Relaxed point defects in SiC (R-3m)

Each is one defect in a periodic cell, named by the atoms that it adds and removes. Nearby atoms may have rearranged, and its site needn't be the most stable one. Unless it was free, the lattice is the bulk crystal's, which may come from another functional.

One Si vacancy (C54Si53, charge -2, atomic moments summing to 1.1 μB), relaxed in r2SCAN:
107
Lattice="-4.6191 -8.0005 0 4.6191 -8.0005 0 1.5397 -4.4447 15.4152" pbc="T T T"
Si 0.001 -16.002 1.232
Si -1.534 -13.332 1.187
Si 1.537 -13.331 1.188
Si -3.072 -10.668 1.186
Si 0.001 -10.668 1.2
Si 3.076 -10.668 1.187
Si -1.537 -8.005 1.188
Si 1.541 -8.005 1.188
Si 0.002 -5.336 1.196
C 0.001 -14.203 1.803
C -1.539 -11.562 1.827
C 1.541 -11.561 1.827
C -3.055 -8.908 1.799
C 0.001 -8.892 1.826
C 3.058 -8.908 1.798
C -1.541 -6.227 1.826
C 1.543 -6.227 1.827
C 0.001 -3.56 1.825
Si 0.002 -14.275 3.74
Si -1.542 -11.562 3.735
Si 1.544 -11.561 3.735
Si -3.121 -8.867 3.735
Si 0.001 -8.886 3.733
Si 3.124 -8.868 3.734
Si -1.549 -6.231 3.734
Si 1.552 -6.232 3.734
Si 0.002 -3.548 3.732
C 0.001 -16.001 4.18
C 0.001 -10.665 4.349
C 0.001 -5.333 4.346
C -1.533 -13.335 4.355
C 1.536 -13.335 4.355
C -3.077 -10.66 4.352
C 3.08 -10.66 4.351
C -1.544 -8.004 4.352
C 1.548 -8.004 4.351
Si -1.519 -13.358 6.248
Si 1.522 -13.357 6.249
Si 0.002 -10.661 6.243
Si -3.096 -10.639 6.245
Si 3.099 -10.64 6.244
Si -1.566 -8 6.248
Si 1.569 -8 6.247
Si 0.002 -5.334 6.238
C -1.549 -11.557 6.883
C 1.553 -11.558 6.882
C 0.002 -8.874 6.876
C -1.538 -6.22 6.886
C 1.54 -6.22 6.885
C 0.002 -3.562 6.885
C 0.002 -14.04 7
C -2.909 -8.986 6.997
C 2.91 -8.988 6.997
C 1.547 -16.887 8.519
C 0.003 -14.216 8.52
C 3.082 -14.218 8.51
C -1.538 -11.552 8.498
C 1.544 -11.552 8.498
C 4.622 -11.55 8.51
C 0.003 -8.882 8.497
C 3.078 -8.887 8.519
C 1.543 -6.217 8.51
Si 1.533 -15.116 9.145
Si 4.622 -9.763 9.142
Si 3.091 -7.115 9.145
Si 0.002 -12.444 9.158
Si 3.081 -12.442 9.152
Si -1.534 -9.777 9.159
Si 1.539 -9.777 9.156
Si 0.003 -7.109 9.153
Si 1.543 -4.441 9.152
C 1.542 -15.112 11.048
C 4.622 -9.779 11.046
C 3.082 -7.111 11.047
C 0.002 -12.438 11.059
C 3.08 -12.445 11.051
C -1.531 -9.782 11.06
C 1.536 -9.782 11.054
C 0.002 -7.113 11.051
C 1.544 -4.444 11.051
Si 1.542 -16.886 11.681
Si 0.003 -14.219 11.681
Si 3.08 -14.221 11.683
Si -1.535 -11.552 11.692
Si 1.539 -11.55 11.686
Si 4.623 -11.552 11.683
Si 0.004 -8.89 11.685
Si 3.081 -8.886 11.675
Si 1.545 -6.219 11.684
C 1.543 -16.885 13.58
C 0.002 -14.218 13.58
C 3.084 -14.218 13.581
C -1.539 -11.552 13.587
C 4.622 -11.552 13.579
C 1.544 -11.549 13.576
C 0.004 -8.886 13.574
C 3.081 -8.887 13.568
C 1.542 -6.217 13.581
Si 1.542 -15.11 14.227
Si 0.005 -12.44 14.227
Si 3.08 -12.44 14.226
Si -1.533 -9.776 14.229
Si 1.543 -9.777 14.223
Si 4.616 -9.777 14.225
Si 0.005 -7.115 14.226
Si 3.08 -7.117 14.223
Si 1.54 -4.444 14.251

One Si vacancy (C54Si53, charge -4), loosely relaxed in r2SCAN:
107
Lattice="-4.6191 -8.0005 0 4.6191 -8.0005 0 1.5397 -4.4447 15.4152" pbc="T T T"
Si 0.006 -15.998 1.216
Si -1.541 -13.328 1.194
Si 1.529 -13.329 1.224
Si -3.076 -10.674 1.197
Si -0.007 -10.674 1.197
Si 3.079 -10.678 1.214
Si -1.54 -8.011 1.224
Si 1.532 -7.998 1.216
Si 0.01 -5.329 1.225
C -1.542 -11.561 1.44
C -0.002 -14.226 1.834
C 1.535 -11.562 1.833
C -3.08 -8.894 1.833
C -0.002 -8.896 1.832
C 3.078 -8.896 1.824
C -1.541 -6.226 1.833
C 1.54 -6.226 1.833
C 0.002 -3.562 1.834
Si 3.077 -8.895 3.742
Si -1.541 -6.224 3.745
Si -0.052 -14.196 3.754
Si 1.482 -11.531 3.756
Si -3.079 -8.95 3.753
Si -0.005 -8.95 3.754
Si 1.59 -6.195 3.755
Si 0.052 -3.53 3.755
C 0.021 -15.99 4.327
C 3.076 -10.691 4.326
C 1.516 -7.99 4.325
C -1.541 -13.475 4.407
C 1.537 -13.335 4.356
C -3.213 -10.591 4.41
C 0.13 -10.59 4.409
C -1.543 -7.996 4.355
C 0.001 -5.333 4.355
Si 0.005 -15.998 6.207
Si -1.54 -13.327 6.174
Si 1.529 -13.33 6.231
Si -3.074 -10.669 6.175
Si -0.007 -10.669 6.174
Si 3.077 -10.676 6.204
Si -1.541 -8.008 6.232
Si 1.532 -7.998 6.205
Si 0.008 -5.329 6.229
C -0.003 -14.224 6.904
C -1.539 -11.558 6.896
C 1.535 -11.56 6.902
C -3.078 -8.892 6.904
C -0.005 -8.893 6.901
C 3.077 -8.894 6.875
C -1.542 -6.224 6.889
C 1.54 -6.224 6.9
C 0.001 -3.559 6.9
C 1.542 -16.883 8.527
C 0.004 -14.22 8.527
C 3.079 -14.219 8.517
C -1.538 -11.551 8.519
C 1.54 -11.555 8.525
C 4.618 -11.554 8.522
C -0.002 -8.883 8.524
C 3.079 -8.886 8.507
C 1.537 -6.219 8.523
Si 1.538 -15.112 9.171
Si -0.005 -12.443 9.165
Si 3.077 -12.443 9.159
Si -1.54 -9.782 9.165
Si 1.538 -9.778 9.16
Si 4.62 -9.777 9.16
Si 0 -7.112 9.16
Si 3.08 -7.109 9.159
Si 1.546 -4.439 9.153
C 3.076 -12.447 11.046
C -0.002 -7.114 11.048
C 1.542 -4.445 11.043
C 1.54 -15.114 11.066
C 0 -12.449 11.066
C -1.54 -9.778 11.067
C 1.541 -9.779 11.062
C 4.618 -9.78 11.059
C 3.08 -7.115 11.058
Si 1.538 -16.887 11.714
Si 0 -14.224 11.716
Si 3.085 -14.216 11.689
Si -1.542 -11.555 11.698
Si 1.541 -11.556 11.698
Si 4.62 -11.564 11.684
Si 0 -8.884 11.699
Si 3.082 -8.886 11.711
Si 1.534 -6.216 11.685
C 3.09 -14.21 13.55
C 4.62 -11.566 13.549
C 1.53 -6.21 13.548
C 1.538 -16.885 13.603
C 0.002 -14.221 13.605
C -1.54 -11.552 13.587
C 1.541 -11.553 13.587
C 0.001 -8.885 13.588
C 3.082 -8.885 13.601
Si 3.091 -12.45 14.231
Si 0 -7.1 14.232
Si 1.528 -4.45 14.23
Si 1.571 -15.097 14.271
Si -0.001 -12.447 14.254
Si -1.544 -9.776 14.255
Si 1.543 -9.776 14.254
Si 4.619 -9.808 14.27
Si 3.05 -7.097 14.267

One Si vacancy (C54Si53, charge -1, atomic moments summing to 0.5 μB), loosely relaxed in r2SCAN:
107
Lattice="-4.6191 -8.0005 0 4.6191 -8.0005 0 1.5397 -4.4447 15.4152" pbc="T T T"
Si 0 -16.003 1.221
Si -1.534 -13.332 1.189
Si 1.536 -13.332 1.188
Si -3.073 -10.667 1.187
Si 0.001 -10.668 1.197
Si 3.075 -10.667 1.187
Si -1.539 -8.007 1.187
Si 1.541 -8.007 1.188
Si 0.001 -5.336 1.191
C 0.001 -14.208 1.809
C -1.539 -11.561 1.828
C 1.54 -11.561 1.828
C -3.061 -8.906 1.804
C 0 -8.893 1.826
C 3.061 -8.906 1.804
C -1.541 -6.228 1.824
C 1.542 -6.228 1.823
C 0.001 -3.56 1.822
Si 0.001 -14.278 3.738
Si -1.542 -11.562 3.73
Si 1.543 -11.561 3.729
Si -3.123 -8.867 3.734
Si 0.001 -8.889 3.727
Si 3.123 -8.868 3.732
Si -1.547 -6.232 3.724
Si 1.549 -6.232 3.723
Si 0.001 -3.552 3.722
C 0 -16.003 4.215
C 0.001 -5.335 4.345
C -1.535 -13.336 4.355
C 1.537 -13.335 4.355
C -3.079 -10.663 4.352
C 0.001 -10.667 4.353
C 3.081 -10.663 4.351
C -1.544 -8.003 4.351
C 1.546 -8.004 4.351
Si -1.54 -13.354 6.233
Si 1.544 -13.35 6.234
Si -3.103 -10.653 6.232
Si 0.003 -10.657 6.241
Si 3.106 -10.656 6.232
Si -1.551 -7.996 6.237
Si 1.553 -7.996 6.236
Si 0.002 -5.337 6.229
C -1.537 -11.549 6.906
C 1.543 -11.549 6.901
C 0.002 -8.877 6.886
C -1.539 -6.221 6.889
C 1.541 -6.221 6.888
C 0.003 -3.567 6.888
C 0.002 -14.016 7.013
C -2.899 -8.994 7.004
C 2.899 -8.996 7.001
C 1.545 -16.886 8.504
C 0.003 -14.222 8.495
C 3.088 -14.216 8.507
C -1.541 -11.555 8.503
C 1.546 -11.555 8.502
C 4.622 -11.553 8.508
C 0.002 -8.887 8.499
C 3.079 -8.886 8.506
C 1.537 -6.215 8.507
Si 1.552 -15.108 9.15
Si 4.622 -9.773 9.145
Si 3.073 -7.108 9.149
Si 0.003 -12.427 9.175
Si 3.086 -12.442 9.159
Si -1.527 -9.779 9.173
Si 1.532 -9.779 9.17
Si 0.003 -7.11 9.158
Si 1.54 -4.442 9.16
C 1.543 -15.111 11.043
C 4.622 -9.777 11.041
C 0.003 -7.112 11.05
C 3.083 -7.111 11.042
C 0.003 -12.44 11.059
C 3.082 -12.445 11.05
C -1.531 -9.779 11.06
C 1.537 -9.78 11.056
C 1.543 -4.444 11.051
Si 1.541 -16.885 11.685
Si 0.003 -14.221 11.684
Si 3.082 -14.219 11.686
Si -1.538 -11.552 11.695
Si 1.544 -11.551 11.691
Si 4.623 -11.55 11.686
Si 0.004 -8.885 11.692
Si 3.084 -8.886 11.681
Si 1.544 -6.218 11.687
C 1.544 -16.885 13.578
C 0.003 -14.217 13.577
C 3.083 -14.218 13.579
C -1.538 -11.551 13.584
C 4.623 -11.551 13.578
C 1.543 -11.549 13.576
C 0.005 -8.885 13.576
C 3.081 -8.885 13.569
C 1.543 -6.217 13.579
Si 1.542 -15.11 14.225
Si 0.005 -12.44 14.227
Si 3.081 -12.44 14.225
Si -1.533 -9.776 14.229
Si 1.543 -9.777 14.224
Si 4.617 -9.776 14.222
Si 0.004 -7.114 14.225
Si 3.081 -7.114 14.222
Si 1.541 -4.444 14.245

One Si vacancy (C54Si53, charge -3, atomic moments summing to 0.6 μB), loosely relaxed in r2SCAN:
107
Lattice="-4.6191 -8.0005 0 4.6191 -8.0005 0 1.5397 -4.4447 15.4152" pbc="T T T"
Si 0 -16.004 1.242
Si -1.538 -13.33 1.184
Si 1.538 -13.33 1.186
Si -3.074 -10.669 1.19
Si 0.002 -10.668 1.201
Si 3.075 -10.668 1.19
Si -1.538 -8.008 1.192
Si 1.541 -8.008 1.191
Si 0.002 -5.335 1.202
C 0 -14.199 1.793
C -1.54 -11.562 1.826
C 1.541 -11.562 1.827
C -3.056 -8.91 1.802
C 0 -8.893 1.826
C 3.056 -8.91 1.802
C -1.542 -6.228 1.826
C 1.543 -6.229 1.827
C 0 -3.559 1.831
Si 0 -14.273 3.733
Si -1.548 -11.561 3.741
Si 1.547 -11.561 3.741
Si -3.12 -8.869 3.747
Si 0 -8.886 3.741
Si 3.12 -8.87 3.749
Si -1.549 -6.238 3.74
Si 1.549 -6.238 3.741
Si -0.001 -3.547 3.748
C 0 -15.996 4.154
C -1.534 -13.338 4.349
C 1.534 -13.338 4.348
C -0.001 -10.668 4.343
C 0 -5.336 4.348
C -3.078 -10.661 4.359
C 3.078 -10.661 4.359
C -1.547 -8.006 4.352
C 1.547 -8.007 4.354
Si -1.525 -13.373 6.248
Si 1.525 -13.371 6.247
Si 0.003 -10.658 6.244
Si 0.001 -5.34 6.247
Si -3.09 -10.622 6.268
Si 3.085 -10.622 6.272
Si -1.586 -8.03 6.264
Si 1.586 -8.035 6.268
C -1.546 -11.578 6.872
C 1.551 -11.584 6.865
C -0.003 -8.858 6.852
C -1.54 -6.233 6.884
C 1.54 -6.233 6.884
C 0.001 -3.57 6.884
C 0 -14.049 6.989
C -2.911 -8.994 7.001
C 2.892 -9.006 7.011
C 1.545 -16.873 8.538
C 0.006 -14.198 8.52
C 3.083 -14.213 8.512
C -1.539 -11.546 8.494
C 1.549 -11.545 8.489
C 4.624 -11.535 8.513
C 0.005 -8.879 8.482
C 3.091 -8.868 8.546
C 1.546 -6.212 8.512
Si 1.529 -15.114 9.143
Si 3.085 -12.433 9.145
Si -1.544 -9.759 9.135
Si 1.561 -9.755 9.121
Si 4.625 -9.733 9.14
Si 0.005 -7.113 9.143
Si 3.101 -7.113 9.143
Si 1.543 -4.433 9.146
Si 0.006 -12.427 9.15
C 1.532 -9.785 11.048
C 1.544 -15.11 11.052
C 0.003 -12.439 11.058
C 3.081 -12.443 11.051
C -1.525 -9.785 11.057
C 4.624 -9.778 11.052
C 0.004 -7.114 11.05
C 3.083 -7.108 11.051
C 1.545 -4.443 11.051
Si 1.547 -16.889 11.673
Si 0.004 -14.219 11.679
Si 3.082 -14.22 11.679
Si -1.532 -11.55 11.687
Si 1.538 -11.546 11.68
Si 4.624 -11.549 11.68
Si 0.006 -8.895 11.679
Si 3.077 -8.889 11.665
Si 1.545 -6.218 11.681
C 1.544 -16.885 13.579
C 0.003 -14.219 13.582
C 3.083 -14.218 13.581
C -1.539 -11.553 13.587
C 1.544 -11.551 13.576
C 4.623 -11.552 13.581
C 0.006 -8.884 13.574
C 3.079 -8.886 13.564
C 1.542 -6.218 13.582
Si 1.543 -15.112 14.228
Si 0.005 -12.441 14.227
Si 3.08 -12.44 14.227
Si -1.532 -9.776 14.225
Si 1.543 -9.777 14.221
Si 4.614 -9.775 14.221
Si 0.005 -7.115 14.228
Si 3.079 -7.118 14.225
Si 1.54 -4.445 14.254

One Si vacancy (C54Si53, charge +1, atomic moments summing to 0.5 μB), loosely relaxed in r2SCAN:
107
Lattice="-4.6191 -8.0005 0 4.6191 -8.0005 0 1.5397 -4.4447 15.4152" pbc="T T T"
Si 0.001 -16.001 1.183
Si -1.537 -13.332 1.187
Si 1.541 -13.332 1.185
Si -3.076 -10.668 1.185
Si 0.001 -10.667 1.19
Si 3.079 -10.668 1.186
Si -1.536 -8.002 1.184
Si 1.54 -8.002 1.187
Si 0.002 -5.335 1.186
C 0.002 -14.223 1.812
C -1.539 -11.56 1.83
C 1.541 -11.56 1.831
C -3.074 -8.895 1.81
C 0 -8.893 1.83
C 3.076 -8.896 1.812
C -1.54 -6.227 1.824
C 1.542 -6.226 1.824
C 0.001 -3.56 1.823
Si 0.001 -14.216 3.726
Si -1.539 -11.558 3.722
Si 1.54 -11.557 3.722
Si -3.072 -8.895 3.723
Si 0.002 -8.891 3.721
Si 3.073 -8.895 3.721
Si -1.541 -6.226 3.716
Si 1.543 -6.226 3.715
Si 0.001 -3.556 3.712
C 0.001 -15.999 4.153
C 0.001 -5.332 4.348
C -1.541 -13.33 4.362
C 1.543 -13.33 4.361
C -3.078 -10.668 4.359
C 0.001 -10.665 4.359
C 3.081 -10.667 4.358
C -1.537 -8 4.36
C 1.54 -7.999 4.361
Si -1.553 -13.352 6.231
Si 1.556 -13.349 6.231
Si -3.111 -10.667 6.228
Si 0.003 -10.655 6.239
Si 3.114 -10.667 6.228
Si -1.543 -7.978 6.234
Si 1.548 -7.977 6.234
Si 0.001 -5.334 6.227
C -1.529 -11.544 6.923
C 1.534 -11.544 6.921
C 0.002 -8.887 6.909
C -1.534 -6.217 6.896
C 1.536 -6.217 6.896
C 0.002 -3.567 6.896
C 0.002 -14.014 7.008
C -2.889 -8.998 7.01
C 2.891 -9 7.012
C 1.529 -16.886 8.468
C 0.002 -14.233 8.467
C 3.089 -14.219 8.507
C -1.547 -11.557 8.5
C 1.551 -11.557 8.501
C 4.621 -11.566 8.508
C 0.003 -8.884 8.499
C 3.096 -8.885 8.469
C 1.534 -6.218 8.506
Si 1.564 -15.103 9.161
Si 3.09 -12.451 9.173
Si 0.003 -12.421 9.189
Si -1.511 -9.788 9.189
Si 1.516 -9.789 9.189
Si 4.621 -9.804 9.154
Si 0.002 -7.106 9.173
Si 3.059 -7.102 9.159
Si 1.534 -4.45 9.173
C 1.543 -15.113 11.042
C 4.622 -9.779 11.036
C 3.081 -7.112 11.039
C 0.003 -12.442 11.057
C 3.082 -12.446 11.052
C -1.533 -9.779 11.057
C 1.538 -9.78 11.056
C 0.003 -7.111 11.053
C 1.542 -4.446 11.054
Si 1.538 -16.886 11.688
Si 0.002 -14.224 11.688
Si 3.083 -14.22 11.693
Si -1.541 -11.555 11.7
Si 1.547 -11.556 11.699
Si 4.622 -11.552 11.692
Si 0.003 -8.881 11.7
Si 3.087 -8.885 11.686
Si 1.543 -6.22 11.694
C 1.543 -16.884 13.576
C 0.003 -14.218 13.576
C 3.082 -14.218 13.581
C -1.538 -11.551 13.585
C 4.622 -11.55 13.58
C 1.543 -11.55 13.582
C 0.004 -8.884 13.583
C 3.081 -8.885 13.573
C 1.543 -6.217 13.581
Si 1.541 -15.11 14.225
Si 0.003 -12.444 14.224
Si 3.082 -12.443 14.223
Si -1.537 -9.775 14.225
Si 1.543 -9.776 14.226
Si 4.621 -9.776 14.218
Si 0.003 -7.11 14.224
Si 3.082 -7.111 14.219
Si 1.541 -4.443 14.231

One C vacancy (C53Si54, charge +2), loosely relaxed in r2SCAN:
107
Lattice="-4.6191 -8.0005 0 4.6191 -8.0005 0 1.5397 -4.4447 15.4152" pbc="T T T"
Si 0.002 -16.001 1.188
Si -1.539 -13.335 1.189
Si 1.54 -13.336 1.186
Si -3.078 -10.668 1.189
Si -0.003 -10.67 1.189
Si 3.081 -10.67 1.185
Si -1.541 -8.001 1.187
Si 1.54 -8 1.188
Si -0.001 -5.335 1.186
C -0.002 -14.226 1.838
C 1.537 -11.561 1.835
C -3.079 -8.897 1.838
C -0.001 -8.897 1.836
C 3.079 -8.895 1.824
C -1.54 -6.227 1.834
C 1.541 -6.225 1.837
C 0.002 -3.561 1.837
C -1.541 -11.562 1.85
Si 0.013 -14.227 3.718
Si -1.54 -11.56 3.732
Si 1.549 -11.57 3.716
Si -3.074 -8.879 3.719
Si -0.006 -8.88 3.717
Si 3.079 -8.892 3.705
Si -1.541 -6.226 3.716
Si 1.526 -6.227 3.718
Si -0.009 -3.57 3.718
C -0.002 -16.001 4.359
C -1.54 -13.331 4.386
C 1.542 -13.334 4.364
C -3.076 -10.668 4.387
C -0.002 -10.668 4.386
C 3.079 -10.665 4.36
C -1.539 -7.998 4.367
C 1.541 -8 4.359
C -0.002 -5.334 4.364
Si -0.017 -16.013 6.228
Si -1.539 -13.475 6.237
Si 1.554 -13.338 6.238
Si 3.08 -10.659 6.232
Si -3.202 -10.597 6.236
Si 0.127 -10.595 6.233
Si -1.538 -7.983 6.24
Si 1.556 -8.011 6.229
Si -0.012 -5.338 6.238
C 0.019 -14.221 6.933
C 1.541 -11.57 6.922
C -3.062 -8.883 6.935
C -0.015 -8.884 6.934
C 3.079 -8.897 6.907
C -1.539 -6.222 6.906
C 1.522 -6.222 6.931
C -0.001 -3.569 6.922
C -1.539 -11.556 8.36
C 1.532 -16.882 8.518
C 0.002 -14.232 8.517
C 3.08 -14.22 8.523
C 1.551 -11.55 8.515
C 4.61 -11.551 8.516
C 0.01 -8.88 8.518
C 3.08 -8.887 8.523
C 1.538 -6.231 8.517
Si 0.008 -12.448 9.131
Si -1.539 -9.773 9.132
Si 1.533 -4.448 9.131
Si 1.549 -15.108 9.191
Si 3.08 -12.452 9.188
Si 1.547 -9.776 9.189
Si 4.612 -9.776 9.189
Si -0.008 -7.106 9.192
Si 3.079 -7.119 9.188
C -0.007 -12.441 11.028
C -1.539 -9.788 11.028
C 1.548 -4.441 11.029
C 1.542 -15.112 11.062
C 3.08 -12.448 11.062
C 1.543 -9.779 11.061
C 4.618 -9.779 11.06
C 0 -7.112 11.064
C 3.08 -7.114 11.06
Si 1.54 -16.89 11.687
Si -0.001 -14.22 11.687
Si 3.08 -14.221 11.703
Si -1.538 -11.554 11.683
Si 1.539 -11.552 11.688
Si 4.621 -11.552 11.689
Si 0.002 -8.89 11.688
Si 3.081 -8.886 11.7
Si 1.544 -6.22 11.688
C 1.545 -16.888 13.58
C 0.001 -14.214 13.58
C 3.081 -14.218 13.593
C -1.538 -11.551 13.577
C 1.538 -11.552 13.581
C 4.623 -11.553 13.584
C -0.001 -8.888 13.58
C 3.08 -8.885 13.588
C 1.541 -6.215 13.583
Si 1.538 -15.113 14.217
Si -0.001 -12.443 14.22
Si 3.078 -12.442 14.22
Si -1.539 -9.778 14.221
Si 1.539 -9.777 14.22
Si 4.622 -9.776 14.219
Si 0.001 -7.113 14.219
Si 3.082 -7.108 14.218
Si 1.545 -4.442 14.22

One C vacancy (C53Si54, charge -2), loosely relaxed in r2SCAN:
107
Lattice="-4.6191 -8.0005 0 4.6191 -8.0005 0 1.5397 -4.4447 15.4152" pbc="T T T"
Si -0.002 -15.984 1.189
Si -1.54 -13.322 1.188
Si 1.54 -13.332 1.188
Si -3.085 -10.653 1.181
Si 0.008 -10.652 1.181
Si 3.08 -10.658 1.185
Si -1.541 -7.986 1.182
Si 1.543 -7.983 1.193
Si 0 -5.33 1.192
C -0.002 -14.212 1.832
C 1.546 -11.556 1.81
C -1.539 -11.539 1.786
C -3.082 -8.875 1.814
C 0.002 -8.873 1.811
C 3.08 -8.883 1.828
C -1.54 -6.218 1.832
C 1.541 -6.211 1.831
C -0.006 -3.554 1.812
Si -1.536 -11.522 3.691
Si 1.545 -11.543 3.714
Si -3.093 -8.876 3.722
Si 0.017 -8.874 3.718
Si 3.08 -8.875 3.734
Si -1.54 -6.219 3.739
Si 1.559 -6.187 3.75
Si -0.002 -3.543 3.717
Si -0.02 -14.188 3.751
C -1.541 -13.271 4.34
C 3.08 -10.653 4.349
C -3.099 -10.641 4.289
C 0.028 -10.637 4.281
C -1.538 -8 4.349
C -0.006 -15.973 4.355
C 1.541 -13.319 4.359
C 1.548 -7.972 4.355
C -0.002 -5.319 4.358
Si -3.061 -10.89 6.199
Si -0.015 -10.861 6.195
Si -1.536 -8.069 6.249
Si -0.005 -15.988 6.254
Si 1.544 -13.347 6.265
Si -1.563 -12.866 6.272
Si 3.076 -10.663 6.251
Si 1.545 -7.984 6.255
Si -0.006 -5.349 6.264
C -0.014 -14.178 6.921
C 1.6 -11.579 6.9
C -3.058 -8.989 6.893
C -0.007 -8.977 6.888
C 3.079 -8.886 6.895
C -1.542 -6.284 6.888
C 1.553 -6.185 6.914
C -0.068 -3.58 6.899
C 1.548 -16.914 8.509
C 0.006 -14.226 8.53
C 3.08 -14.236 8.518
C 1.542 -11.568 8.523
C 4.617 -11.569 8.523
C -0.006 -8.912 8.509
C 3.08 -8.894 8.524
C 1.535 -6.225 8.53
C -1.541 -11.589 8.657
Si 1.538 -15.129 9.158
Si 3.08 -12.456 9.165
Si -0.024 -12.439 9.171
Si -1.538 -9.839 9.156
Si 1.536 -9.794 9.157
Si 4.624 -9.794 9.156
Si 0.003 -7.128 9.158
Si 3.08 -7.109 9.159
Si 1.563 -4.44 9.17
C 1.543 -15.128 11.061
C 0.021 -12.464 11.086
C 3.08 -12.458 11.065
C -1.538 -9.777 11.074
C 1.54 -9.789 11.061
C 4.621 -9.789 11.059
C -0.001 -7.128 11.061
C 3.08 -7.118 11.063
C 1.52 -4.463 11.086
Si 1.546 -16.897 11.691
Si 0.007 -14.229 11.691
Si 3.081 -14.232 11.684
Si -1.539 -11.565 11.668
Si 1.542 -11.566 11.694
Si 4.619 -11.565 11.692
Si -0.004 -8.897 11.691
Si 3.081 -8.893 11.685
Si 1.535 -6.227 11.69
C 1.541 -16.887 13.592
C 0.002 -14.222 13.592
C 3.082 -14.218 13.583
C -1.539 -11.554 13.581
C 1.545 -11.552 13.593
C 4.618 -11.55 13.589
C 0.003 -8.887 13.593
C 3.08 -8.886 13.587
C 1.539 -6.22 13.588
Si 1.544 -15.11 14.227
Si -0.001 -12.442 14.226
Si 3.083 -12.443 14.23
Si -1.538 -9.784 14.229
Si 1.542 -9.779 14.232
Si 4.619 -9.778 14.23
Si 0.001 -7.11 14.227
Si 3.077 -7.11 14.226
Si 1.54 -4.442 14.226

One C vacancy (C53Si54, charge -4), loosely relaxed in r2SCAN:
107
Lattice="-4.6191 -8.0005 0 4.6191 -8.0005 0 1.5397 -4.4447 15.4152" pbc="T T T"
Si 0.005 -16.005 1.205
Si 1.514 -13.324 1.223
Si 3.076 -10.684 1.21
Si -1.542 -8.028 1.223
Si 1.528 -8.006 1.208
Si 0.024 -5.322 1.225
Si -1.538 -13.092 1.252
Si -2.874 -10.799 1.261
Si -0.218 -10.806 1.263
C -0.002 -14.248 1.825
C 1.541 -11.558 1.829
C -3.098 -8.889 1.828
C 0.012 -8.894 1.827
C 3.077 -8.899 1.824
C -1.541 -6.228 1.82
C 1.536 -6.247 1.827
C -0.007 -3.555 1.831
Si -1.539 -11.551 3.363
Si -0.018 -14.218 3.693
Si 1.52 -11.547 3.693
Si -3.087 -8.905 3.696
Si 0.002 -8.907 3.695
Si 3.076 -8.893 3.708
Si -1.542 -6.221 3.709
Si 1.553 -6.217 3.693
Si 0.013 -3.545 3.695
C -1.541 -13.331 4.343
C -0.001 -10.66 4.349
C -0.003 -15.996 4.357
C 1.535 -13.33 4.359
C -3.087 -10.657 4.351
C 3.076 -10.667 4.351
C -1.542 -7.997 4.357
C 1.538 -7.996 4.355
C 0 -5.329 4.358
Si -0.001 -15.995 6.224
Si -1.541 -13.32 6.195
Si 1.535 -13.329 6.226
Si -3.077 -10.664 6.196
Si -0.007 -10.664 6.197
Si 3.076 -10.664 6.221
Si -1.542 -7.997 6.226
Si 1.537 -7.996 6.223
Si 0 -5.328 6.225
C -0.004 -14.218 6.896
C -1.542 -11.551 6.889
C 1.534 -11.554 6.895
C -3.08 -8.888 6.896
C -0.004 -8.889 6.895
C 3.077 -8.888 6.895
C -1.542 -6.22 6.895
C 1.539 -6.218 6.893
C -0.001 -3.554 6.894
C 1.54 -16.887 8.52
C 0 -14.222 8.52
C 3.078 -14.221 8.519
C -1.538 -11.553 8.512
C 1.538 -11.555 8.519
C 4.619 -11.555 8.516
C -0.001 -8.887 8.519
C 3.079 -8.888 8.52
C 1.541 -6.22 8.517
Si 1.537 -15.114 9.179
Si -0.002 -12.447 9.173
Si 3.076 -12.443 9.168
Si -1.541 -9.78 9.174
Si 1.539 -9.78 9.176
Si 4.619 -9.78 9.177
Si 0.001 -7.114 9.17
Si 3.08 -7.113 9.177
Si 1.543 -4.442 9.165
C 3.074 -12.442 11.044
C -0.001 -7.114 11.048
C 1.543 -4.442 11.042
C 1.538 -15.113 11.059
C -0.001 -12.447 11.061
C -1.54 -9.779 11.061
C 1.539 -9.78 11.062
C 4.618 -9.78 11.058
C 3.08 -7.114 11.058
Si 1.535 -16.886 11.726
Si -0.001 -14.226 11.731
Si 3.082 -14.215 11.703
Si -1.542 -11.554 11.711
Si 1.54 -11.555 11.711
Si 4.618 -11.562 11.704
Si 0 -8.884 11.712
Si 3.083 -8.885 11.727
Si 1.536 -6.216 11.703
C 1.532 -16.886 13.597
C -0.003 -14.226 13.605
C 3.082 -14.215 13.557
C -1.543 -11.553 13.592
C 1.54 -11.553 13.593
C 4.619 -11.564 13.56
C -0.001 -8.883 13.592
C 3.084 -8.885 13.598
C 1.533 -6.212 13.557
Si 3.092 -12.455 14.238
Si -0.002 -7.097 14.246
Si 1.523 -4.455 14.238
Si 1.557 -15.108 14.325
Si -0.002 -12.458 14.256
Si -1.554 -9.77 14.257
Si 1.551 -9.769 14.258
Si 4.618 -9.793 14.318
Si 3.058 -7.109 14.324
